Relaxed structures from a DFT study of an O vacancy holding one H in amorphous In-W oxide (In:W = 14:1)

They can include metastable forms and reference structures, such as a clean host or a free molecule. Learned potentials proposed many of the starting structures, and made any amorphous part.

A periodic cell (HIn56O95W4, charge -1), relaxed in r2SCAN:
156
Lattice="12.6069 0 0 0 12.6069 0 0 0 12.6069" pbc="T T T"
In 2.046 11.407 0.025
O 4.465 3.762 0.124
In 6.594 3.053 0.18
O 1.149 9.441 0.267
O 8.263 1.727 0.42
O 12.083 4.682 0.469
In 1.531 5.284 0.467
O 5.376 1.287 0.635
In 10.887 12.529 0.789
O 9.382 4.307 0.941
O 11.121 2.062 0.953
O 1.726 3.143 0.953
In 10.643 6.124 1.012
O 8.889 8.305 1.008
In 7.06 12.546 1.05
O 2.53 0.546 1.148
O 6.649 6.51 1.131
O 8.986 11.608 1.072
O 5.867 10.798 1.342
In 4.814 5.553 1.357
O 0.022 11.592 1.355
In 3.642 2.213 1.468
O 12.117 7.551 1.525
In 2.778 8.495 1.471
O 2.923 6.374 1.607
In 6.687 8.611 1.711
O 2.802 10.607 1.915
O 6.285 3.996 2.03
In 12.523 3.169 2.219
In 12.433 9.646 2.159
In 7.997 5.278 2.329
In 9.283 2.207 2.355
O 4.732 8.52 2.557
O 0.999 4.973 2.685
In 1.499 12.294 2.808
O 9.777 6.258 2.866
O 10.474 0.369 2.957
O 7.682 0.708 2.966
In 4.531 10.807 3.038
In 9.066 11.391 3.13
O 1.368 8.466 3.183
O 7.777 9.503 3.275
O 10.572 9.88 3.293
O 0.783 1.601 3.412
O 3.764 3.001 3.389
O 4.719 5.593 3.629
In 0.199 6.737 3.564
In 9.466 8.12 3.637
O 10.879 2.992 3.699
O 8.153 3.631 3.782
In 2.723 4.912 3.89
O 3.226 -0.001 4.035
O 7.365 6.651 3.964
O 0.378 10.843 3.971
In 5.837 3.78 4.098
In 4.356 7.625 4.476
In 11.571 1.137 4.572
O 5.729 11.54 4.7
O 11.377 7.776 4.757
O 3.684 9.706 4.751
In 2.572 1.85 4.902
In 7.254 0.664 5.009
O 12.308 5.167 4.952
O 2.461 6.755 4.959
In 1.659 9.572 5.102
O 8.577 11.487 5.195
In 9.585 3.592 5.344
In 7.082 9.976 5.281
In 11.362 10.076 5.345
O 5.938 2.254 5.415
O 2.44 3.827 5.646
O 6.037 8.147 5.56
O 9.261 1.561 5.706
O 8.652 8.312 5.65
W 7.451 6.62 5.803
O 9.028 5.644 5.896
In 3.832 11.693 5.909
O 0.58 1.693 6.027
O 6.235 5.22 6.012
O 11.276 12.164 5.953
In 11.192 6.231 6.28
O 1.791 11.329 6.32
In 0.501 3.846 6.441
O 3.587 1.169 6.718
O 1.18 8.576 6.894
O 10.943 3.906 6.975
In 9.475 0.007 7.142
O 7.035 0.37 7.122
In 2.227 6.836 7.11
O 4.281 7.051 7.126
In 0.369 12.501 7.181
In 5.544 1.892 7.479
O 0.492 5.785 7.531
O 7.082 9.948 7.457
O 4.238 10.456 7.506
O 7.25 7.197 7.607
H 9.585 10.671 7.571
In 8.86 8.818 7.738
In 5.105 5.311 7.834
O 10.542 7.434 7.764
In 5.399 8.722 7.98
O 7.085 3.204 8.241
In 12.189 8.973 8.195
O 11.255 0.96 8.327
O 4.181 3.5 8.38
In 2.617 2.006 8.501
O 0.919 3.267 8.497
In 6.653 11.656 8.713
O 1.699 0.109 8.878
In 11.287 3.027 8.878
O 4.927 0.399 9.029
O 8.734 5.174 9.172
O 11.951 10.902 9.155
In 3.414 11.23 9.239
O 8.641 12.296 9.224
O 2.766 6.254 9.339
In 0.773 5.442 9.631
O 9.741 8.855 9.648
O 5.93 5.058 9.71
In 10.274 6.634 9.742
O 5.528 10.238 9.702
W 7.639 3.941 9.804
O 12.422 7.568 9.786
O 4.96 7.678 9.833
O 2.626 9.124 9.787
In 12.253 0.244 10.084
O 11.361 4.828 10.063
In 10.054 10.864 10.148
O 9.255 2.837 10.305
O 3.278 2.151 10.627
O 6.655 2.3 10.713
In 3.919 4.29 10.67
W 3.278 7.715 10.694
O 12.09 2.329 10.781
O 8.291 7.26 10.837
In 8.425 0.906 10.982
In 4.934 0.872 11.121
O 1.806 4.354 11.138
O 10.417 0.017 11.31
O 8.335 10.24 11.305
O 3.745 11.6 11.332
In 6.372 6.654 11.374
O 6.67 12.255 11.488
O 0.927 0.203 11.622
O 7.391 4.641 11.578
In 1.407 2.237 11.719
O 4.336 6.152 11.733
O 1.743 7.046 11.677
O 10.557 7.119 11.8
In 12.427 8.26 11.801
W 9.004 8.67 11.846
In 5.564 10.325 11.768
O 10.741 9.623 11.946
In 10.679 3.441 11.975
O 6.704 8.638 12.217
O 3.86 8.744 12.155

A periodic cell (HIn56O95W4, charge -1), relaxed in HSE06:
156
Lattice="12.6069 0 0 0 12.6069 0 0 0 12.6069" pbc="T T T"
O 1.194 9.43 0.183
In 6.558 3.103 0.272
O 4.418 3.855 0.267
O 12.075 4.695 0.544
In 1.495 5.27 0.506
O 8.22 1.76 0.559
O 5.362 1.343 0.688
O 9.392 4.586 0.711
In 10.876 12.501 0.737
O 8.981 8.481 0.873
O 2.594 0.562 1.005
O 11.059 2.056 1.027
O 1.689 3.134 0.98
In 10.694 6.241 0.992
O 8.975 11.602 1.024
In 7.014 12.563 1.1
O 6.695 6.555 1.178
O 0.022 11.558 1.242
In 4.811 5.683 1.4
O 5.893 10.779 1.378
In 3.614 2.25 1.482
O 2.857 6.472 1.512
In 2.716 8.547 1.486
O 12.106 7.615 1.668
In 6.704 8.63 1.674
O 2.85 10.631 1.823
O 6.286 4.055 2.122
In 12.357 9.733 2.218
In 12.525 3.177 2.274
In 8.062 5.196 2.277
In 9.348 1.99 2.476
O 4.703 8.516 2.541
O 0.98 5.015 2.699
In 1.662 12.315 2.665
O 9.701 6.319 2.796
O 10.505 0.212 2.939
O 7.724 0.499 3.031
In 4.536 10.754 3.043
In 9.049 11.244 3.051
O 1.27 8.665 3.236
O 0.975 1.607 3.326
O 7.83 9.328 3.273
O 3.743 2.991 3.4
O 10.61 9.842 3.44
O 8.435 3.515 3.61
O 4.567 5.625 3.607
In 0.232 6.801 3.64
O 11.068 2.736 3.829
In 9.557 8.052 3.782
In 2.635 4.862 3.928
O 0.363 11.253 3.922
O 7.209 6.303 4.027
O 3.35 12.561 3.973
In 5.682 3.837 4.112
In 11.915 0.801 4.399
In 4.246 7.675 4.467
O 3.534 9.714 4.727
O 5.791 11.374 4.681
O 2.327 6.782 4.833
In 2.648 1.787 4.914
O 11.325 7.577 4.856
In 7.224 0.559 5.014
O 12.431 5.109 5.018
In 1.446 9.83 5.063
O 8.72 11.215 5.151
O 6.008 2.27 5.303
In 9.684 3.452 5.308
In 7.111 9.82 5.289
O 5.977 8.044 5.513
O 2.495 3.776 5.651
O 8.544 8.07 5.685
In 10.709 10.277 5.686
O 8.995 1.581 5.822
W 7.314 6.399 5.808
In 3.885 11.646 5.881
O 0.704 1.608 5.995
O 8.847 5.408 5.962
O 11.302 12.294 6.041
O 5.983 5.158 6.118
In 11.19 6.056 6.328
O 1.843 11.364 6.388
In 0.58 3.746 6.456
O 3.659 1.075 6.658
O 0.855 8.688 6.745
In 2.024 7.043 6.904
O 6.779 0.26 7.003
O 11 3.858 6.979
O 4.054 7.158 7.12
In 9.57 0.338 7.305
In 0.413 12.505 7.265
In 5.569 1.944 7.365
O 7.168 9.852 7.477
O 4.331 10.468 7.495
O 0.61 5.753 7.59
O 7.045 7.064 7.637
H 9.547 11.182 7.696
O 10.401 7.143 7.821
In 8.672 8.415 7.813
In 4.762 5.394 7.96
In 5.378 8.695 7.978
O 4.219 3.39 8.14
In 11.874 9.022 8.127
O 7.189 3.02 8.348
O 11.274 1.108 8.408
In 2.739 1.963 8.514
O 0.998 3.183 8.493
In 6.619 11.65 8.634
O 1.79 0.116 8.899
In 11.456 3.12 8.941
O 11.956 11.075 9.021
O 4.898 0.421 9.072
In 3.484 11.274 9.203
O 8.68 5.145 9.282
O 9.914 9.066 9.32
O 8.442 12.565 9.273
O 3.086 5.975 9.453
O 12.46 7.659 9.643
O 5.84 4.898 9.673
In 0.936 5.56 9.674
O 2.788 8.993 9.674
O 5.561 10.253 9.689
W 7.554 3.917 9.849
In 10.311 6.52 9.802
O 5.095 7.625 9.826
In 9.917 11.069 9.833
In 12.215 0.287 10.14
O 11.521 4.871 10.078
O 9.188 2.9 10.494
O 3.339 2.244 10.67
O 8.449 7.412 10.728
W 3.422 7.693 10.711
O 6.613 2.332 10.85
In 3.936 4.366 10.83
O 12.081 2.356 10.873
In 4.936 0.891 11.148
In 8.375 0.982 11.101
O 8.396 10.278 11.137
O 1.789 4.363 11.209
O 10.373 0.014 11.268
O 3.766 11.575 11.305
In 6.528 6.709 11.433
O 1.772 7.015 11.464
O 0.966 0.233 11.579
O 7.25 4.698 11.629
In 12.542 8.363 11.601
O 6.647 12.274 11.596
In 1.436 2.262 11.721
In 5.609 10.361 11.748
O 4.484 6.232 11.821
O 10.718 7.224 11.751
W 9.189 8.815 11.762
O 10.844 9.71 11.766
In 10.653 3.458 12.055
O 3.859 8.755 12.124
O 6.717 8.685 12.199
In 2.056 11.392 12.538

A periodic cell (HIn56O95W4, charge +1), relaxed in r2SCAN:
156
Lattice="12.6069 0 0 0 12.6069 0 0 0 12.6069" pbc="T T T"
In 2.058 11.478 0.116
In 6.583 3.104 0.237
O 4.484 3.814 0.184
O 1.17 9.537 0.245
O 12.081 4.72 0.447
O 8.244 1.792 0.475
In 1.505 5.332 0.514
O 5.366 1.339 0.64
O 9.391 4.527 0.85
In 10.869 12.543 0.775
In 10.671 6.242 0.924
O 6.482 6.812 0.853
O 11.046 2.099 0.965
O 1.704 3.17 0.957
O 8.927 11.65 1.014
O 9.015 7.968 1.092
In 6.99 12.572 1.071
O 2.619 0.501 1.321
O 12.145 7.674 1.346
In 4.843 5.65 1.371
O 5.756 10.83 1.378
O 12.595 11.617 1.411
In 3.608 2.253 1.478
In 2.733 8.482 1.51
O 2.907 6.353 1.688
In 6.605 8.723 1.713
O 6.421 4.232 2.02
O 2.697 10.565 2.028
In 12.499 3.188 2.204
In 12.46 9.658 2.187
In 9.266 2.143 2.42
In 8.247 5.279 2.435
O 4.684 8.559 2.597
O 0.882 5.021 2.744
In 1.455 12.288 2.903
O 10.449 0.356 2.954
O 7.648 0.689 2.982
O 10.223 6.282 2.987
In 4.448 10.839 3.102
In 9.005 11.401 3.076
O 1.253 8.338 3.236
O 7.754 9.55 3.235
O 10.516 9.877 3.228
O 0.761 1.621 3.411
O 3.765 3.094 3.376
In 12.456 6.705 3.541
O 4.739 5.66 3.627
In 9.408 8.115 3.595
O 10.883 3.019 3.69
O 8.224 3.621 3.801
In 2.688 5.049 3.844
O 7.636 6.705 3.856
O 0.354 10.769 4.032
O 3.177 0.021 4.116
In 5.84 3.845 4.059
In 4.373 7.662 4.511
In 11.553 1.194 4.559
O 5.706 11.541 4.72
O 3.637 9.704 4.819
In 2.567 1.94 4.886
In 7.238 0.694 5.016
O 11.406 8.033 4.962
O 12.065 5.268 5.074
O 2.545 6.801 5.072
In 1.603 9.441 5.155
In 11.191 10.232 5.235
O 8.629 11.469 5.182
In 7.084 10.011 5.295
O 5.907 2.298 5.369
In 9.675 3.667 5.384
O 6.15 8.098 5.444
O 2.331 3.919 5.577
O 9.266 1.597 5.712
O 8.706 8.39 5.682
W 7.525 6.693 5.808
O 6.344 5.256 5.914
O 9.13 5.729 5.934
In 3.757 11.679 5.948
O 11.294 12.216 5.891
O 0.555 1.772 6.024
In 11.183 6.49 6.449
O 1.733 11.258 6.379
In 0.434 3.93 6.452
O 3.516 1.191 6.72
H 11.989 9.905 6.868
O 1.359 8.55 7.041
In 9.464 0.011 7.122
O 6.974 0.373 7.08
O 10.941 3.817 7.082
In 0.4 12.584 7.119
In 2.34 6.779 7.185
O 4.416 7.053 7.222
In 5.486 1.893 7.428
O 6.989 9.938 7.455
O 0.477 5.854 7.562
O 7.348 7.162 7.591
O 4.236 10.523 7.58
O 9.911 10.648 7.749
In 5.253 5.244 7.768
In 8.787 8.891 7.851
O 10.501 7.615 8.066
In 5.328 8.782 8.136
O 7.01 3.216 8.216
O 4.151 3.534 8.292
O 11.349 0.771 8.396
In 12.484 9.001 8.412
In 2.604 2.041 8.504
O 0.915 3.309 8.525
In 6.603 11.689 8.694
O 1.673 0.118 8.91
In 11.32 2.901 8.907
O 4.892 0.439 9.041
O 8.673 5.123 9.157
In 3.367 11.291 9.283
O 8.524 12.41 9.255
O 2.75 6.36 9.396
In 0.742 5.437 9.636
O 5.886 5.006 9.722
W 7.622 3.849 9.809
In 10.187 6.477 9.812
O 5.529 10.287 9.773
O 12.143 10.568 9.793
O 12.529 7.52 9.873
O 2.704 9.161 9.872
In 10.03 10.943 9.912
O 5.068 7.711 9.969
O 8.918 9.225 9.999
O 11.34 4.765 10.104
In 12.351 0.113 10.173
O 9.24 2.804 10.303
O 3.278 2.214 10.624
O 6.647 2.281 10.733
In 3.918 4.3 10.682
O 12.052 2.278 10.803
W 3.292 7.709 10.773
O 8.322 7.097 11.006
In 4.951 0.912 11.123
In 8.428 0.895 11.059
O 1.798 4.437 11.158
In 6.351 6.532 11.292
O 10.409 12.562 11.287
O 3.712 11.686 11.367
O 6.687 12.226 11.543
O 7.384 4.595 11.557
O 0.973 0.308 11.739
In 1.375 2.346 11.677
O 4.279 6.141 11.727
O 10.62 7.258 11.691
O 1.827 7.155 11.815
In 12.439 8.431 11.768
In 5.437 10.394 11.825
In 10.67 3.473 11.974
W 8.972 8.596 11.956
O 10.421 9.725 12.019
O 3.997 8.76 12.252
O 7.285 9.313 12.285

A periodic cell (HIn56O95W4, charge +1), relaxed in HSE06:
156
Lattice="12.6069 0 0 0 12.6069 0 0 0 12.6069" pbc="T T T"
In 2.063 11.496 0.097
O 1.191 9.572 0.198
In 6.582 3.123 0.303
O 4.478 3.853 0.275
O 8.229 1.807 0.542
O 12.079 4.738 0.453
In 1.494 5.343 0.525
O 5.354 1.367 0.661
O 9.395 4.622 0.789
O 6.413 6.889 0.815
In 10.859 12.548 0.789
O 1.689 3.167 0.933
In 10.683 6.302 0.862
O 11.025 2.108 1.004
O 9.031 7.949 1.024
O 8.927 11.687 1.031
In 6.97 12.584 1.096
O 12.155 7.734 1.227
O 2.626 0.491 1.315
In 4.857 5.692 1.412
O 5.751 10.833 1.389
O 12.589 11.62 1.387
In 3.583 2.252 1.487
In 2.727 8.489 1.485
O 2.901 6.372 1.671
In 6.591 8.747 1.704
O 2.698 10.554 2.021
O 6.473 4.285 2.063
In 12.456 9.656 2.149
In 12.505 3.184 2.209
In 9.274 2.064 2.48
In 8.365 5.214 2.491
O 4.673 8.558 2.606
O 0.884 5.018 2.748
O 10.307 6.322 2.942
In 1.474 12.268 2.878
O 10.459 0.318 2.985
O 7.648 0.631 3.007
In 4.438 10.81 3.11
In 8.998 11.361 3.07
O 1.207 8.318 3.218
O 7.767 9.509 3.222
O 10.519 9.854 3.211
O 0.787 1.598 3.381
O 3.764 3.075 3.378
O 4.716 5.643 3.633
In 12.446 6.687 3.561
In 9.418 8.095 3.628
O 10.927 2.973 3.737
O 8.304 3.556 3.793
In 2.677 5.04 3.858
O 7.726 6.647 3.869
In 5.816 3.832 4.042
O 0.353 10.762 3.992
O 3.172 12.595 4.11
In 11.627 1.157 4.541
In 4.374 7.655 4.514
O 5.695 11.473 4.72
O 3.611 9.676 4.824
In 2.575 1.908 4.883
In 7.24 0.64 5.026
O 11.395 8.029 4.96
O 12.088 5.285 5.106
O 2.568 6.784 5.087
In 1.583 9.435 5.124
In 11.212 10.249 5.186
O 8.627 11.423 5.168
O 5.951 2.284 5.324
In 7.088 9.965 5.293
In 9.694 3.604 5.422
O 6.182 8.031 5.396
O 2.303 3.881 5.534
O 8.709 8.369 5.691
O 9.206 1.57 5.764
W 7.541 6.648 5.827
O 6.346 5.244 5.942
O 9.143 5.679 5.945
In 3.729 11.644 5.947
O 11.312 12.217 5.893
O 0.577 1.752 6.007
O 1.695 11.242 6.349
In 0.452 3.926 6.459
In 11.19 6.505 6.453
O 3.521 1.134 6.691
H 11.865 9.883 6.861
O 1.275 8.546 6.991
In 9.503 0.018 7.132
O 6.916 0.332 7.061
O 10.978 3.758 7.08
In 0.424 12.596 7.128
In 2.327 6.834 7.193
O 4.41 7.09 7.24
In 5.493 1.882 7.368
O 6.962 9.906 7.455
O 0.505 5.844 7.571
O 7.409 7.137 7.574
O 4.189 10.522 7.599
In 5.179 5.26 7.771
In 8.791 8.904 7.841
O 9.861 10.687 7.791
O 4.187 3.477 8.054
O 10.492 7.592 8.08
In 5.291 8.82 8.181
O 7.04 3.092 8.306
O 11.384 0.789 8.408
In 12.457 9.037 8.401
In 2.656 2.049 8.479
O 0.956 3.282 8.515
In 6.616 11.697 8.69
O 1.704 0.139 8.895
In 11.404 2.919 8.916
O 4.893 0.454 9.059
O 8.604 5.09 9.189
In 3.391 11.346 9.297
O 8.503 12.446 9.29
O 2.754 6.4 9.388
O 5.804 4.936 9.709
In 0.744 5.52 9.651
In 10.106 6.436 9.79
O 5.541 10.324 9.781
O 12.113 10.609 9.762
W 7.573 3.816 9.854
O 12.605 7.596 9.86
O 2.742 9.181 9.876
In 10.001 10.963 9.934
O 5.075 7.716 9.976
O 8.906 9.238 9.977
O 11.356 4.795 10.061
In 12.346 0.12 10.182
O 9.195 2.837 10.415
O 3.313 2.284 10.609
O 6.636 2.28 10.818
O 12.036 2.304 10.83
In 3.92 4.327 10.813
W 3.292 7.734 10.777
O 8.284 7.119 10.974
In 4.963 0.928 11.135
In 8.421 0.907 11.106
O 1.786 4.475 11.159
In 6.333 6.536 11.291
O 10.411 12.578 11.303
O 3.73 11.71 11.375
In 1.375 2.384 11.638
O 7.279 4.609 11.582
O 10.608 7.281 11.604
O 6.684 12.245 11.589
O 1.026 0.343 11.686
O 4.273 6.169 11.733
In 12.43 8.471 11.74
O 1.849 7.173 11.806
In 5.446 10.413 11.828
W 8.957 8.602 11.922
In 10.657 3.483 12.01
O 10.393 9.738 11.986
O 4.006 8.782 12.241
O 7.305 9.35 12.281
